Relaxed point defects in LaSrAl6 (Amm2)

Each is one defect in a periodic cell, named by the atoms that it adds and removes. Nearby atoms may have rearranged, and its site needn't be the most stable one. Unless it was free, the lattice is the bulk crystal's, which may come from another functional.

One interstitial H atom (Al12HLa2Sr2), relaxed in r2SCAN with the lattice free:
17
Lattice="0 -2.1916 9.471 -4.4525 -6.599 9.4655 4.4525 -6.599 9.4655" pbc="T T T"
Al 0.03 -2.146 4.61
Al 0.03 -4.481 8.76
La 0.03 -6.572 11.389
Al 0.03 -8.747 14.042
Al -2.192 -6.559 14.083
Al 2.253 -6.559 14.083
Al 0.03 -6.57 15.606
Sr -2.254 -8.762 16.868
Sr 2.315 -8.762 16.868
Al 0.03 -10.969 18.221
Al -2.224 -10.911 19.486
Al 2.284 -10.911 19.486
La 0.03 -13.138 20.752
Al -2.212 -10.952 22.021
Al 2.272 -10.952 22.021
Al 0.03 -13.109 25.045
H 0.03 -14.944 27.746
